Relaxed surfaces of Cu2BeSnTe4 (I-42m)

Miller indices refer to the conventional cell with roughly a = 6.0 Å, c = 11.8 Å. A slab's termination, or an adsorbate's site, needn't be the most stable one. Unless it was free, the lattice is the bulk crystal's, which may come from another functional.

A (112) slab with O added as an adsorbate (3 Be, 6 Cu, 1 O, 3 Sn and 12 Te atoms), relaxed in r2SCAN+rVV10 with the first 16 atoms held:
25
Lattice="7.3313 0 0 0 8.4232 0 0 0 22.1648" pbc="T T F"
Te 3.738 1.919 5.88
Te 3.738 6.504 5.88
Te 7.186 4.212 5.951
Te 0.162 0 6.205
Be 2.512 0 6.874
Cu 6.134 2.054 6.858
Sn 2.481 4.212 6.863
Cu 6.134 6.369 6.858
Te 2.289 0 9.337
Te 6.203 2.317 9.421
Te 6.203 6.106 9.421
Te 2.532 4.212 9.683
Sn 4.912 0 10.328
Cu 1.246 2.106 10.328
Be 4.912 4.212 10.328
Cu 1.246 6.317 10.328
Te 4.955 4.286 12.758
Te 1.397 2.425 12.861
Te 1.159 6.48 12.877
Cu 3.79 2.171 13.21
Cu 3.596 6.3 13.176
Te 4.894 8.399 13.208
Be 7.277 8.391 13.579
O 0.519 1.19 14.119
Sn 7.319 4.382 14.415

A (112) slab with O added as an adsorbate (3 Be, 6 Cu, 1 O, 3 Sn and 12 Te atoms), relaxed in r2SCAN+rVV10 with the first 16 atoms held:
25
Lattice="7.3313 0 0 0 8.4232 0 0 0 22.1648" pbc="T T F"
Sn 7.264 4.212 5.297
Te 5.032 0 6.418
Be 0.076 0 6.476
Cu 3.691 2.087 6.478
Cu 3.691 6.336 6.478
Te 1.231 2.027 6.745
Te 1.231 6.396 6.745
Te 4.883 4.212 6.901
Sn 4.912 0 9.337
Cu 1.246 2.106 9.337
Be 4.912 4.212 9.337
Cu 1.246 6.317 9.337
Te 2.532 4.212 9.982
Te 6.203 2.317 10.244
Te 6.203 6.106 10.244
Te 2.289 0 10.328
O 0.814 0 12.713
Cu 5.63 2.154 12.761
Sn 2.147 4.212 12.773
Cu 5.63 6.271 12.761
Be 2.293 0.001 12.871
Te 6.529 0 13.741
Te 6.841 4.212 13.688
Te 3.368 2.001 13.927
Te 3.368 6.424 13.927

A (112) slab with S added as an adsorbate (3 Be, 6 Cu, 1 S, 3 Sn and 12 Te atoms), relaxed in r2SCAN+rVV10 with the first 16 atoms held:
25
Lattice="7.3313 0 0 0 8.4232 0 0 0 22.1648" pbc="T T F"
Te 3.738 1.919 5.88
Te 3.738 6.504 5.88
Te 7.186 4.212 5.951
Te 0.162 0 6.205
Be 2.512 0 6.874
Cu 6.134 2.054 6.858
Sn 2.481 4.212 6.863
Cu 6.134 6.369 6.858
Te 2.289 0 9.337
Te 6.203 2.317 9.421
Te 6.203 6.106 9.421
Te 2.532 4.212 9.683
Sn 4.912 0 10.328
Cu 1.246 2.106 10.328
Be 4.912 4.212 10.328
Cu 1.246 6.317 10.328
Te 1.173 1.841 12.846
Te 4.924 4.003 12.759
Te 1.288 6.061 12.975
Cu 3.619 1.942 13.175
Cu 3.74 6.124 13.151
Te 4.963 8.274 13.182
Be 7.318 8.394 13.704
Sn 7.286 3.935 14.433
S 0.725 7.238 15.087

A (112) slab with S added as an adsorbate (3 Be, 6 Cu, 1 S, 3 Sn and 12 Te atoms), relaxed in r2SCAN+rVV10 with the first 16 atoms held:
25
Lattice="7.3313 0 0 0 8.4232 0 0 0 22.1648" pbc="T T F"
Te 3.738 1.919 5.88
Te 3.738 6.504 5.88
Te 7.186 4.212 5.951
Te 0.162 0 6.205
Be 2.512 0 6.874
Cu 6.134 2.054 6.858
Sn 2.481 4.212 6.863
Cu 6.134 6.369 6.858
Te 2.289 0 9.337
Te 6.203 2.317 9.421
Te 6.203 6.106 9.421
Te 2.532 4.212 9.683
Sn 4.912 0 10.328
Cu 1.246 2.106 10.328
Be 4.912 4.212 10.328
Cu 1.246 6.317 10.328
Te 5.425 4.211 12.681
Te 1.387 1.95 12.886
Te 1.387 6.473 12.886
Be 0.079 0 13.161
Te 4.999 0 13.241
Cu 3.872 2.409 13.603
Cu 3.873 6.014 13.604
Sn 0.791 4.212 14.635
S 3.414 4.211 14.904

A (112) slab with S added as an adsorbate (3 Be, 6 Cu, 1 S, 3 Sn and 12 Te atoms), relaxed in r2SCAN+rVV10 with the first 16 atoms held:
25
Lattice="7.3313 0 0 0 8.4232 0 0 0 22.1648" pbc="T T F"
Te 3.738 1.919 5.88
Te 3.738 6.504 5.88
Te 7.186 4.212 5.951
Te 0.162 0 6.205
Be 2.512 0 6.874
Cu 6.134 2.054 6.858
Sn 2.481 4.212 6.863
Cu 6.134 6.369 6.858
Te 2.289 0 9.337
Te 6.203 2.317 9.421
Te 6.203 6.106 9.421
Te 2.532 4.212 9.683
Sn 4.912 0 10.328
Cu 1.246 2.106 10.328
Be 4.912 4.212 10.328
Cu 1.246 6.317 10.328
Te 4.821 4.21 12.753
Te 1.262 1.987 12.905
Te 1.263 6.438 12.905
Be 0.061 0.002 13.265
Cu 3.703 2.078 13.262
Cu 3.703 6.342 13.261
Te 5.034 8.422 13.255
Sn 7.269 4.212 14.162
S 7.143 4.211 16.389

A (112) slab (3 Be, 6 Cu, 3 Sn and 12 Te atoms), relaxed in r2SCAN+rVV10 with the first 16 atoms held:
24
Lattice="7.3313 0 0 0 8.4232 0 0 0 22.1648" pbc="T T F"
Te 3.738 1.919 5.88
Te 3.738 6.504 5.88
Te 7.186 4.212 5.951
Te 0.162 0 6.205
Be 2.512 0 6.874
Cu 6.134 2.054 6.858
Sn 2.481 4.212 6.863
Cu 6.134 6.369 6.858
Te 2.289 0 9.337
Te 6.203 2.317 9.421
Te 6.203 6.106 9.421
Te 2.532 4.212 9.683
Sn 4.912 0 10.328
Cu 1.246 2.106 10.328
Be 4.912 4.212 10.328
Cu 1.246 6.317 10.328
Te 4.885 4.213 12.766
Te 1.23 2.028 12.92
Te 1.229 6.397 12.921
Be 0.073 0.002 13.185
Te 5.031 0.002 13.248
Cu 3.688 2.089 13.186
Cu 3.688 6.336 13.187
Sn 7.265 4.213 14.372

A (112) slab (3 Be, 6 Cu, 3 Sn and 12 Te atoms), relaxed in HSE06+D4 with the first 16 atoms held:
24
Lattice="7.3313 0 0 0 8.4232 0 0 0 22.1648" pbc="T T F"
Te 3.738 1.919 5.88
Te 3.738 6.504 5.88
Te 7.186 4.212 5.951
Te 0.162 0 6.205
Be 2.512 0 6.874
Cu 6.134 2.054 6.858
Sn 2.481 4.212 6.863
Cu 6.134 6.369 6.858
Te 2.289 0 9.337
Te 6.203 2.317 9.421
Te 6.203 6.106 9.421
Te 2.532 4.212 9.683
Sn 4.912 0 10.328
Cu 1.246 2.106 10.328
Be 4.912 4.212 10.328
Cu 1.246 6.317 10.328
Te 4.881 4.212 12.721
Te 1.195 2.02 12.921
Te 1.195 6.403 12.921
Be 0.059 0 13.15
Te 5.029 0 13.165
Cu 3.664 2.095 13.169
Cu 3.664 6.329 13.169
Sn 7.232 4.212 14.325

A (112) slab with O added as an adsorbate (3 Be, 6 Cu, 1 O, 3 Sn and 12 Te atoms), relaxed in HSE06+D4 with the first 16 atoms held:
25
Lattice="7.3313 0 0 0 8.4232 0 0 0 22.1648" pbc="T T F"
Te 3.738 1.919 5.88
Te 3.738 6.504 5.88
Te 7.186 4.212 5.951
Te 0.162 0 6.205
Be 2.512 0 6.874
Cu 6.134 2.054 6.858
Sn 2.481 4.212 6.863
Cu 6.134 6.369 6.858
Te 2.289 0 9.337
Te 6.203 2.317 9.421
Te 6.203 6.106 9.421
Te 2.532 4.212 9.683
Sn 4.912 0 10.328
Cu 1.246 2.106 10.328
Be 4.912 4.212 10.328
Cu 1.246 6.317 10.328
Te 4.961 4.313 12.714
Te 1.366 2.462 12.874
Te 1.134 6.508 12.868
Te 4.896 0.006 13.144
Cu 3.781 2.209 13.21
Cu 3.579 6.319 13.159
Be 7.261 8.412 13.542
O 0.52 1.193 14.089
Sn 7.285 4.428 14.387

A (112) slab with S added as an adsorbate (3 Be, 6 Cu, 1 S, 3 Sn and 12 Te atoms), relaxed in HSE06+D4 with the first 16 atoms held:
25
Lattice="7.3313 0 0 0 8.4232 0 0 0 22.1648" pbc="T T F"
Te 3.738 1.919 5.88
Te 3.738 6.504 5.88
Te 7.186 4.212 5.951
Te 0.162 0 6.205
Be 2.512 0 6.874
Cu 6.134 2.054 6.858
Sn 2.481 4.212 6.863
Cu 6.134 6.369 6.858
Te 2.289 0 9.337
Te 6.203 2.317 9.421
Te 6.203 6.106 9.421
Te 2.532 4.212 9.683
Sn 4.912 0 10.328
Cu 1.246 2.106 10.328
Be 4.912 4.212 10.328
Cu 1.246 6.317 10.328
Te 4.9 3.931 12.706
Te 1.126 1.778 12.832
Te 1.223 6.005 12.987
Cu 3.698 6.043 13.124
Te 4.944 8.196 13.117
Cu 3.58 1.873 13.165
Be 7.279 8.323 13.622
Sn 7.225 3.857 14.383
S 0.665 7.198 15.043
